Relaxed crystal structures

V3S4 (P63/m), no spin, relaxed in r2SCAN:
{"group": "P6_3/m", "cell": {"a": 9.071, "c": 3.246}, "sites": [["V", "6h", 0.4887, 0.1166, 0.25], ["S", "2c", "1/3", "2/3", 0.25], ["S", "6h", 0.3465, 0.295, 0.25]]}

KCr3As3 (P21/m), relaxed in r2SCAN:
{"group": "P2_1/m", "cell": {"a": 9.106, "b": 4.347, "c": 9.262, "beta": 117.75}, "sites": [["K", "2e", 0.1999, 0.25, 0.3798], ["Cr", "2e", 0.3053, 0.25, 0.0391], ["Cr", "2e", 0.4663, 0.25, 0.8512], ["Cr", "2e", 0.74, 0.25, 0.1619], ["As", "2e", 0.1419, 0.25, 0.7275], ["As", "2e", 0.5636, 0.25, 0.305], ["As", "2e", 0.7754, 0.25, 0.904]]}

KCr3As3 (P21/m), no spin, relaxed in r2SCAN:
{"group": "P2_1/m", "cell": {"a": 9.136, "b": 4.084, "c": 9.074, "beta": 118.69}, "sites": [["K", "2e", 0.1741, 0.25, 0.3498], ["Cr", "2e", 0.3549, 0.25, 0.0521], ["Cr", "2e", 0.4724, 0.25, 0.8659], ["Cr", "2e", 0.6875, 0.25, 0.1552], ["As", "2e", 0.1617, 0.25, 0.7374], ["As", "2e", 0.5648, 0.25, 0.3375], ["As", "2e", 0.7714, 0.25, 0.9289]]}

Ba3FeN3 (P63/m), relaxed in r2SCAN:
{"group": "P6_3/m", "cell": {"a": 8.094, "c": 5.551}, "sites": [["Ba", "6h", 0.3625, 0.2791, 0.25], ["Fe", "2c", "1/3", "2/3", 0.25], ["N", "6h", 0.1292, 0.4466, 0.25]]}

Ba3MnN3 (P63/m), relaxed in r2SCAN:
{"group": "P6_3/m", "cell": {"a": 8.193, "c": 5.48}, "sites": [["Ba", "6h", 0.3625, 0.2792, 0.25], ["Mn", "2c", "1/3", "2/3", 0.25], ["N", "6h", 0.1332, 0.4502, 0.25]]}

Ba3VN3 (P63/m), relaxed in r2SCAN:
{"group": "P6_3/m", "cell": {"a": 8.636, "c": 5.33}, "sites": [["Ba", "6h", 0.3599, 0.2948, 0.25], ["V", "2c", "1/3", "2/3", 0.25], ["N", "6h", 0.1355, 0.4531, 0.25]]}

V3PS3 (P63/m), relaxed in r2SCAN:
{"group": "P6_3/m", "cell": {"a": 9.177, "c": 3.363}, "sites": [["V", "6h", 0.4908, 0.1368, 0.25], ["P", "2c", "1/3", "2/3", 0.25], ["S", "6h", 0.3535, 0.3075, 0.25]]}

V3AsTe3 (P63/m), relaxed in r2SCAN:
{"group": "P6_3/m", "cell": {"a": 10.204, "c": 3.776}, "sites": [["V", "6h", 0.5073, 0.1584, 0.25], ["As", "2c", "1/3", "2/3", 0.25], ["Te", "6h", 0.3436, 0.3097, 0.25]]}

V3PTe3 (P63/m), relaxed in r2SCAN:
{"group": "P6_3/m", "cell": {"a": 10.191, "c": 3.651}, "sites": [["V", "6h", 0.5117, 0.1636, 0.25], ["P", "2c", "1/3", "2/3", 0.25], ["Te", "6h", 0.344, 0.3096, 0.25]]}

V3AsSe3 (P63/m), relaxed in r2SCAN:
{"group": "P6_3/m", "cell": {"a": 9.663, "c": 3.551}, "sites": [["V", "6h", 0.4939, 0.1334, 0.25], ["As", "2c", "1/3", "2/3", 0.25], ["Se", "6h", 0.3485, 0.3028, 0.25]]}

Sr3MnN3 (P63/m), relaxed in r2SCAN:
{"group": "P6_3/m", "cell": {"a": 7.669, "c": 5.242}, "sites": [["Sr", "6h", 0.3622, 0.2753, 0.25], ["Mn", "2c", "1/3", "2/3", 0.25], ["N", "6h", 0.1206, 0.4294, 0.25]]}

Sr3RuN3 (P63/m), relaxed in r2SCAN:
{"group": "P6_3/m", "cell": {"a": 7.787, "c": 5.267}, "sites": [["Sr", "6h", 0.357, 0.2653, 0.25], ["Ru", "2c", "1/3", "2/3", 0.25], ["N", "6h", 0.1092, 0.4185, 0.25]]}

Sr3TcN3 (P63/m), relaxed in PBEsol:
{"group": "P6_3/m", "cell": {"a": 7.743, "c": 5.246}, "sites": [["Sr", "6h", 0.3569, 0.2643, 0.25], ["Tc", "2c", "1/3", "2/3", 0.25], ["N", "6h", 0.11, 0.4184, 0.25]]}

Ba3CoN3 (P63/m), relaxed in PBEsol:
{"group": "P6_3/m", "cell": {"a": 7.855, "c": 5.516}, "sites": [["Ba", "6h", 0.3644, 0.275, 0.25], ["Co", "2c", "1/3", "2/3", 0.25], ["N", "6h", 0.1223, 0.4404, 0.25]]}

Sr3CrN3 (P63/m), relaxed in r2SCAN:
{"group": "P6_3/m", "cell": {"a": 7.787, "c": 5.211}, "sites": [["Sr", "6h", 0.357, 0.2737, 0.25], ["Cr", "2c", "1/3", "2/3", 0.25], ["N", "6h", 0.1224, 0.4385, 0.25]]}
